Relaxed structures from a DFT study of Cl on O's site in amorphous Ga-Zn oxide (Ga:Zn = 5:1)

They can include metastable forms and reference structures, such as a clean host or a free molecule. Learned potentials proposed many of the starting structures, and made any amorphous part.

A periodic cell (ClGa60O101Zn12, charge -1), relaxed in HSE06:
174
Lattice="12.8299 0 0 0 12.8299 0 0 0 12.8299" pbc="T T T"
Ga 1.215 7.631 0.124
Ga 5.56 3.712 0.151
O 12.274 6.692 0.165
O 10.08 4.975 0.357
Ga 5.545 6.964 0.373
O 0.12 4.069 0.485
Ga 11.27 8.236 0.482
O 3.125 3.286 0.631
O 0.153 11.727 0.601
O 3.777 0.718 0.757
O 4.796 5.29 0.773
O 11.509 1.541 0.887
Ga 0.355 2.278 0.878
O 4.224 8.077 0.899
Ga 3.837 11.806 1.016
Ga 7.283 1.337 1.07
Ga 2.973 5.074 1.063
O 5.596 11.179 1.144
Ga 8.896 11.437 1.15
Ga 8.656 4.139 1.157
O 8.894 2.316 1.3
Ga 11.699 5.124 1.383
Ga 8.453 8.313 1.379
Ga 11.606 12.572 1.425
O 6.05 2.614 1.516
O 6.913 7.225 1.544
O 2.835 10.355 1.47
Zn 0.894 10.119 1.71
Ga 3.174 1.916 1.907
O 1.609 7.983 1.946
O 7.661 12.639 1.976
O 8.029 9.985 2.077
O 11.27 8.745 2.268
O 10.393 11.445 2.3
O 1.379 1.859 2.397
O 9.144 7 2.509
Zn 10.445 2.048 2.559
Zn 3.534 8.79 2.556
O 2.253 5.199 2.738
O 10.868 3.924 2.758
O 12.161 6.238 2.832
Ga 6.632 11.092 2.779
O 8.217 4.548 2.926
Ga 7.409 6.295 3.133
Ga 1.107 6.637 3.098
O 12.071 0.541 3.198
Zn 6.272 3.472 3.287
O 4.004 2.589 3.381
Ga 10.699 7.371 3.408
O 0.05 10.442 3.425
O 4.54 12.507 3.528
Ga 11.021 10.206 3.553
O 5.438 9.904 3.707
O 5.914 5.257 3.766
O 9.535 1.102 4.107
Zn 2.58 3.827 4.075
Ga 0.798 1.145 4.209
Ga 9.837 4.468 4.188
O 2.832 9.822 4.199
O 6.484 1.849 4.279
Ga 4.731 1.244 4.443
O 4.296 7.46 4.419
O 10.159 8.844 4.547
O 7.291 11.77 4.479
Ga 7.848 0.709 4.618
O 7.298 7.412 4.609
Ga 4.209 11.062 4.577
Ga 11.036 0.278 4.74
Ga 1.231 10.777 4.722
O 10.244 6.194 4.836
O 1.512 7.073 4.811
O 1.843 12.489 4.778
Ga 5.815 8.586 5.012
O 1.659 2.535 5.107
Ga 4.848 5.832 5.107
O 10.94 11.336 5.192
Cl 12.585 4.586 5.393
Ga 2.814 8.38 5.503
Ga 8.657 8.369 5.534
O 9.425 3.569 5.647
O 3.679 4.513 5.588
O 12.35 1.046 5.709
O 7.2 9.432 5.972
O 4.099 1.484 6.177
O 1.282 9.645 6.158
Ga 7.329 11.339 6.332
O 4.215 11.509 6.346
Ga 1.243 6.135 6.45
O 4.504 8.928 6.405
O 7.513 0.447 6.497
Ga 10.868 6.555 6.539
Zn 2.759 0.03 6.602
Ga 0.906 2.948 6.825
Ga 4.199 3.214 6.787
O 5.465 6.187 6.911
O 6.078 3.372 6.989
O 2.593 7.296 7.039
O 9.537 7.752 7.04
Ga 10.67 11.161 7.02
O 12.587 7.2 7.052
O 8.919 10.726 7.147
Ga 9.769 3.795 7.431
Ga 7.063 1.875 7.54
Ga 0.272 8.925 7.476
O 1.554 4.663 7.565
Ga 12.631 0.936 7.722
O 8.362 5.363 7.724
Ga 6.637 4.996 7.755
Ga 4.702 10.282 7.792
O 1.272 12.373 7.785
O 11.048 12.72 7.834
O 10.812 5.365 7.929
Ga 4.253 7.271 7.892
O 11.573 9.847 7.968
O 6.466 10.875 8.014
O 11.124 2.614 8.104
O 8.565 2.557 8.222
Ga 7.904 9.726 8.418
O 3.801 3.461 8.583
Zn 9.823 1.139 8.7
Ga 9.082 6.775 8.77
O 4.686 8.723 8.936
O 7.584 7.983 8.973
O 1.304 9.237 8.965
Ga 1.714 11.036 8.972
O 3.573 11.268 9.034
O 6.176 1.555 9.208
Ga 2.458 4.851 9.211
Zn 12.062 6.136 9.271
O 3.597 6.298 9.352
O 6.326 4.585 9.582
O 10.691 7.55 9.567
Ga 10.734 9.348 9.598
O 12.75 1.242 9.675
Ga 5.231 3.095 9.686
O 9.069 10.108 9.785
Zn 11.735 2.839 9.918
Zn 2.272 7.712 9.947
O 1.017 6.161 10.004
O 8.848 0.062 10.06
Zn 6.041 8.195 10.228
Ga 7.151 0.616 10.521
O 3.066 0.938 10.522
O 8.955 5.645 10.466
Ga 4.06 12.197 10.562
Ga 1.203 0.62 10.733
O 2.009 3.822 10.74
O 11.91 4.675 10.713
O 1.093 11.595 10.665
O 11.212 10.585 10.916
O 5.875 12.162 10.911
Ga 7.254 5.348 11.019
O 10.089 2.798 11.06
Ga 9.458 11.439 11.106
Ga 10.181 4.594 11.373
O 4.785 2.996 11.458
O 6.188 6.728 11.501
Ga 0.742 4.98 11.605
Ga 2.941 2.487 11.728
O 2.317 8.516 11.697
O 5.526 9.322 11.729
Ga 12.762 10.799 11.864
O 3.633 11.202 12.037
O 7.52 1.375 12.109
Zn 9.697 1.489 12.347
O 1.291 1.63 12.265
Ga 6.267 10.89 12.254
O 8.075 10.98 12.312
Ga 3.746 9.363 12.44
O 7.31 4.386 12.63
O 1.996 5.948 12.645
O 10.09 12.403 12.74
O 9.575 8.51 12.806
O 12.828 9.187 12.782

A periodic cell (Ga60O102Zn12), relaxed in r2SCAN:
174
Lattice="12.8299 0 0 0 12.8299 0 0 0 12.8299" pbc="T T T"
O 9.539 8.508 0.015
Ga 5.48 3.627 0.098
Ga 1.179 7.578 0.101
O 10.082 4.71 0.177
O 12.2 6.621 0.18
O 0.112 4.024 0.404
Ga 5.536 6.92 0.377
Ga 11.224 8.192 0.526
O 3.109 3.259 0.582
O 3.666 0.657 0.728
O 0.108 11.659 0.659
O 4.799 5.23 0.769
O 11.44 1.493 0.926
Ga 0.278 2.257 0.92
O 4.159 7.97 0.911
Ga 8.55 4.068 0.968
Ga 7.252 1.272 1.051
Ga 2.97 5.05 1.076
Ga 3.784 11.756 1.055
O 8.876 2.251 1.245
O 5.552 11.137 1.157
Ga 8.866 11.396 1.183
Ga 11.664 5.062 1.294
O 5.939 2.489 1.448
Ga 8.411 8.282 1.42
O 2.81 10.264 1.479
Ga 11.592 12.547 1.516
O 6.879 7.214 1.565
Zn 0.855 10.014 1.767
Ga 3.123 1.89 1.872
O 1.543 7.952 1.92
O 7.633 12.608 2.025
O 8.01 9.954 2.131
O 11.297 8.727 2.316
O 1.334 1.873 2.429
O 10.347 11.446 2.366
O 9.156 6.935 2.507
Zn 10.274 2.124 2.637
O 7.962 4.478 2.6
Zn 3.57 8.723 2.591
O 11.149 3.826 2.739
O 2.226 5.169 2.753
Ga 6.58 11.051 2.788
O 12.114 6.133 2.86
Ga 7.422 6.19 3.115
Ga 1.062 6.613 3.082
Zn 6.328 3.443 3.178
O 12.055 0.524 3.285
O 3.895 2.54 3.384
Ga 10.669 7.373 3.433
O 0.001 10.469 3.468
O 4.548 12.442 3.477
Ga 10.972 10.216 3.618
O 5.384 9.826 3.686
O 5.913 5.186 3.83
Zn 2.48 3.761 4.089
Ga 0.78 1.092 4.238
O 9.492 1.105 4.158
O 6.463 1.815 4.218
O 2.786 9.815 4.197
Ga 4.716 1.204 4.376
Ga 11.238 4.578 4.425
O 4.221 7.425 4.373
O 7.221 11.702 4.513
Ga 7.793 0.631 4.581
O 7.293 7.384 4.571
O 10.086 8.851 4.567
Ga 4.191 11.022 4.564
Ga 1.212 10.789 4.738
Ga 10.998 0.3 4.818
O 1.388 7.192 4.766
O 1.895 12.489 4.775
O 10.473 6.227 4.915
Ga 5.772 8.508 4.995
Ga 4.751 5.777 5.051
O 1.436 2.57 5.186
O 10.843 11.353 5.268
O 0.006 4.859 5.417
Ga 2.756 8.377 5.493
Ga 8.583 8.385 5.538
O 10.331 3.492 5.584
O 3.61 4.447 5.58
O 12.413 0.855 5.83
O 7.101 9.385 6.011
O 4.044 1.434 6.107
O 1.287 9.717 6.222
Ga 1.131 6.145 6.345
O 4.238 11.466 6.342
O 4.451 8.865 6.406
Ga 7.241 11.31 6.381
O 7.5 0.422 6.495
Ga 0.436 3.407 6.506
Ga 10.88 6.698 6.621
Zn 2.788 12.794 6.607
Ga 4.216 3.142 6.731
O 5.4 6.168 6.849
O 6.133 3.3 6.963
O 2.528 7.238 6.985
O 12.573 7.244 7.141
O 9.457 7.771 7.079
Ga 10.538 11.203 7.095
Ga 9.675 3.996 7.172
O 8.827 10.658 7.184
O 1.435 4.68 7.534
O 8.323 5.337 7.513
Ga 0.241 8.981 7.501
Ga 7.241 1.878 7.554
Ga 6.571 4.996 7.657
Ga 12.564 0.685 7.767
Ga 4.179 7.228 7.849
Ga 4.65 10.219 7.799
O 1.281 12.389 7.83
O 12.405 2.582 7.855
O 10.823 5.324 7.896
O 10.852 12.803 7.922
O 8.905 2.533 8.018
O 11.526 9.898 8
O 6.402 10.816 8.077
Ga 7.827 9.633 8.447
O 3.776 3.39 8.517
Ga 9.024 6.723 8.753
O 7.484 7.855 8.96
O 4.577 8.662 8.952
O 1.276 9.208 8.994
Ga 1.695 10.996 9.021
O 3.538 11.248 9.026
Zn 9.864 1.2 9.136
Ga 2.405 4.785 9.13
O 6.341 1.611 9.203
Zn 12.062 6.136 9.271
O 3.548 6.219 9.31
O 6.29 4.593 9.474
O 10.644 7.485 9.542
Ga 5.226 3.073 9.619
Ga 10.687 9.292 9.605
O 12.599 0.976 9.788
Zn 12.225 2.834 9.802
O 8.989 9.967 9.833
Zn 2.276 7.67 9.942
O 0.981 6.145 10.043
O 8.757 12.726 10.046
Zn 5.936 8.132 10.23
O 8.93 5.456 10.32
Ga 7.108 0.53 10.546
O 2.966 0.868 10.523
O 1.889 3.716 10.634
O 11.907 4.55 10.613
Ga 3.991 12.145 10.592
O 1.073 11.478 10.73
O 10.171 2.499 10.767
Ga 1.124 0.489 10.857
Ga 7.21 5.307 10.937
O 11.159 10.525 10.921
O 5.805 12.126 10.924
Ga 10.158 4.326 11.173
Ga 9.39 11.324 11.15
O 4.712 2.948 11.37
O 6.186 6.685 11.495
Ga 0.731 4.937 11.589
Ga 2.872 2.438 11.683
O 2.276 8.473 11.685
O 5.461 9.248 11.751
Ga 12.684 10.733 11.915
O 7.564 1.304 12.096
O 3.591 11.148 12.063
O 1.221 1.608 12.294
Ga 6.196 10.828 12.265
Zn 9.759 1.41 12.355
O 7.232 4.224 12.438
O 8.001 10.921 12.354
Ga 3.68 9.308 12.491
O 1.985 5.899 12.634
O 10.061 12.308 12.749
O 12.776 9.106 12.782
